Relaxed surfaces of Sc2CoRu (Fm-3m)

Miller indices refer to the conventional cell with roughly a = 6.3 Å. A slab's termination, or an adsorbate's site, needn't be the most stable one. Unless it was free, the lattice is the bulk crystal's, which may come from another functional.

A (110) slab (10 Co, 10 Ru and 20 Sc atoms), relaxed in r2SCAN:
40
Lattice="7.772 0 0 2.5907 7.3354 0 0 0 23.8743" pbc="T T F"
Sc 5.15 0.903 7.473
Sc 7.803 2.764 7.473
Sc 2.56 4.571 7.473
Sc 5.212 6.432 7.473
Co 0 0 7.57
Ru 2.591 1.834 7.552
Co 5.181 3.668 7.57
Ru 7.772 5.502 7.552
Ru 6.477 1.834 9.636
Ru 3.886 5.502 9.636
Co 3.886 0 9.677
Sc 1.304 0.916 9.706
Sc 3.878 2.752 9.706
Co 1.295 3.668 9.677
Sc 6.485 4.584 9.706
Sc 9.059 6.419 9.706
Co 0 0 11.937
Sc 5.197 0.927 11.937
Ru 2.591 1.834 11.937
Sc 7.756 2.741 11.937
Co 5.181 3.668 11.937
Sc 2.607 4.594 11.937
Ru 7.772 5.502 11.937
Sc 5.165 6.409 11.937
Co 3.886 0 14.197
Sc 1.304 0.916 14.168
Ru 6.477 1.834 14.239
Sc 3.878 2.752 14.168
Co 1.295 3.668 14.197
Sc 6.485 4.584 14.168
Ru 3.886 5.502 14.239
Sc 9.059 6.419 14.168
Co 0 0 16.304
Ru 2.591 1.834 16.322
Co 5.181 3.668 16.304
Ru 7.772 5.502 16.322
Sc 5.15 0.903 16.401
Sc 7.803 2.764 16.401
Sc 2.56 4.571 16.401
Sc 5.212 6.432 16.401

A (311) slab (12 Co, 12 Ru and 24 Sc atoms, net moment 5.9 μB), relaxed in r2SCAN:
48
Lattice="4.4871 0 0 0 14.8977 0 0 0 26.3803" pbc="T T F"
Co 0 6.627 7.547
Sc 2.244 8.607 7.926
Sc 0 1.12 7.991
Ru 2.244 6.207 8.473
Ru 0 13.694 8.569
Sc 2.244 3.455 8.857
Sc 0 10.867 8.917
Co 2.244 0.73 9.35
Co 0 8.134 9.292
Sc 2.244 12.956 9.815
Sc 0 5.429 9.933
Ru 0 2.704 10.206
Ru 2.244 10.17 10.179
Sc 0 0.019 10.849
Sc 2.244 7.475 10.848
Co 2.244 4.735 11.241
Co 0 12.189 11.222
Sc 2.244 2.045 11.724
Sc 0 9.502 11.741
Ru 0 6.774 12.265
Ru 2.244 14.226 12.251
Sc 0 4.067 12.711
Sc 2.244 11.521 12.66
Co 0 1.352 13.19
Co 2.244 8.8 13.19
Sc 2.244 6.08 13.72
Sc 0 13.533 13.669
Ru 2.244 3.374 14.129
Ru 0 10.827 14.115
Sc 0 8.099 14.639
Sc 2.244 0.659 14.657
Co 2.244 12.866 15.14
Co 0 5.412 15.159
Sc 0 2.684 15.531
Sc 2.244 10.126 15.532
Ru 0 -0.001 16.175
Ru 2.244 7.431 16.201
Sc 0 12.172 16.447
Sc 2.244 4.644 16.565
Co 2.244 1.973 17.03
Co 0 9.467 17.088
Sc 0 6.734 17.463
Sc 2.244 14.146 17.524
Ru 0 3.907 17.811
Ru 2.244 11.393 17.908
Sc 0 1.583 18.39
Sc 2.244 8.993 18.454
Co 0 10.974 18.833

A (111) slab (8 Co, 8 Ru and 16 Sc atoms, net moment 1.2 μB), relaxed in r2SCAN:
32
Lattice="4.4871 0 0 0 7.772 0 0 0 29.5707" pbc="T T F"
Co 0 7.692 7.771
Sc 2.244 1.353 8.381
Sc 0 5.074 8.366
Ru 2.244 6.486 9.188
Ru 0 2.558 9.322
Sc 2.244 3.913 10.25
Sc 0 7.737 10.241
Co 2.244 1.304 11.104
Co 0 5.166 11.068
Sc 0 2.593 12.048
Sc 2.244 6.469 12.017
Ru 2.244 3.889 12.952
Ru 0 7.765 12.956
Sc 2.244 1.297 13.881
Sc 0 5.178 13.865
Co 0 2.593 14.789
Co 2.244 6.475 14.782
Sc 2.244 3.889 15.706
Sc 0 7.77 15.689
Ru 2.244 1.302 16.615
Ru 0 5.179 16.619
Sc 2.244 6.474 17.522
Sc 0 2.598 17.554
Co 2.244 3.901 18.502
Co 0 7.764 18.467
Sc 2.244 1.331 19.33
Sc 0 5.155 19.321
Ru 2.244 6.51 20.249
Ru 0 2.582 20.383
Sc 2.244 3.993 21.204
Sc 0 7.714 21.19
Co 2.244 1.375 21.8

A (331) slab (16 Co, 16 Ru and 32 Sc atoms, net moment 0.5 μB), relaxed in r2SCAN:
64
Lattice="8.9743 0 0 2.2436 9.7854 0 0 0 26.5521" pbc="T T F"
Co 8.978 0.836 7.742
Sc 4.624 9.373 7.906
Sc 8.832 9.39 7.899
Ru 2.229 7.904 8.278
Ru 6.734 7.754 8.37
Sc 4.406 6.244 8.52
Sc 9.05 6.29 8.544
Co 2.319 4.638 8.995
Co 6.682 4.687 8.971
Sc 4.467 3.003 9.151
Sc 8.978 3.074 9.273
Ru 2.226 1.562 9.603
Ru 6.742 1.561 9.599
Sc 4.485 0.009 10.111
Sc 2.243 9.782 10.092
Co 4.491 8.263 10.356
Co 8.967 8.266 10.359
Sc 2.248 6.73 10.741
Sc 6.726 6.712 10.74
Ru 4.478 5.154 11.017
Ru 8.978 5.167 11.019
Sc 2.261 3.615 11.427
Sc 6.707 3.614 11.408
Co 4.483 2.096 11.78
Co 8.975 2.103 11.809
Sc 2.243 0.531 12.21
Sc 6.731 0.539 12.2
Ru 2.246 8.753 12.594
Ru 6.73 8.758 12.58
Sc 4.488 7.194 12.936
Sc 8.976 7.201 12.935
Co 2.243 5.678 13.278
Co 6.732 5.674 13.274
Sc 4.487 4.159 13.616
Sc 8.972 4.151 13.617
Ru 2.244 2.594 13.972
Ru 6.728 2.599 13.958
Sc 4.488 1.035 14.342
Sc 8.974 1.028 14.352
Co 8.974 9.25 14.743
Co 4.491 9.256 14.772
Sc 2.267 7.739 15.144
Sc 6.713 7.737 15.125
Ru 4.496 6.198 15.535
Ru 8.971 6.185 15.533
Sc 2.248 4.64 15.812
Sc 6.726 4.623 15.812
Co 4.483 3.089 16.196
Co 8.981 3.087 16.193
Sc 2.246 1.558 16.441
Sc 6.732 1.57 16.46
Ru 4.505 0.005 16.949
Ru 8.963 0.006 16.953
Sc 8.971 8.279 17.279
Sc 4.507 8.35 17.401
Co 2.293 6.665 17.581
Co 6.655 6.715 17.557
Sc 4.569 5.109 18.032
Sc 8.898 5.062 18.008
Ru 2.24 3.599 18.182
Ru 6.745 3.449 18.274
Sc 4.35 1.979 18.646
Sc 9.117 1.962 18.653
Co 6.727 0.73 18.81

A (100) slab (16 Co, 16 Ru and 32 Sc atoms), relaxed in r2SCAN:
64
Lattice="4.4871 0 0 0 17.9615 0 0 0 27.5984" pbc="T T F"
Sc 0 2.263 7.54
Sc 2.244 4.684 7.535
Sc 0 15.474 7.481
Sc 2.244 17.915 7.54
Co 0 6.58 8.018
Ru 2.244 13.413 8.074
Ru 2.244 2.255 8.907
Ru 2.244 15.721 8.941
Co 0 17.93 8.939
Co 0 4.483 8.988
Ru 2.244 6.604 9.054
Co 0 13.56 9.089
Sc 0 2.223 10.636
Sc 2.244 8.91 10.591
Sc 0 11.279 10.623
Sc 2.244 0.035 10.656
Sc 2.244 4.432 10.659
Sc 0 6.687 10.699
Sc 2.244 13.48 10.696
Sc 0 15.778 10.663
Ru 0 9.015 12.126
Co 2.244 11.172 12.143
Ru 0 0.005 12.22
Co 2.244 2.237 12.22
Ru 0 4.476 12.225
Co 2.244 6.761 12.191
Ru 0 13.437 12.188
Co 2.244 15.722 12.213
Sc 0 2.249 13.792
Sc 2.244 4.49 13.808
Sc 0 6.756 13.803
Sc 2.244 8.992 13.791
Sc 0 11.205 13.807
Sc 2.244 13.441 13.795
Sc 0 15.707 13.791
Sc 2.244 17.947 13.807
Co 0 -0.002 15.379
Ru 2.244 2.23 15.379
Co 0 4.475 15.386
Ru 2.244 6.76 15.411
Co 0 13.436 15.408
Ru 2.244 15.721 15.374
Co 0 9.025 15.456
Ru 2.244 11.182 15.473
Sc 0 2.201 16.943
Sc 2.244 4.419 16.935
Sc 0 6.717 16.902
Sc 2.244 13.51 16.899
Sc 0 15.765 16.939
Sc 2.244 0.012 16.963
Sc 2.244 8.918 16.976
Sc 0 11.287 17.008
Co 2.244 6.637 18.509
Ru 0 13.593 18.545
Co 2.244 15.714 18.611
Co 2.244 2.267 18.66
Ru 0 4.476 18.658
Ru 0 17.942 18.692
Ru 0 6.784 19.525
Co 2.244 13.617 19.581
Sc 0 2.282 20.059
Sc 2.244 4.723 20.118
Sc 0 15.512 20.064
Sc 2.244 17.934 20.058
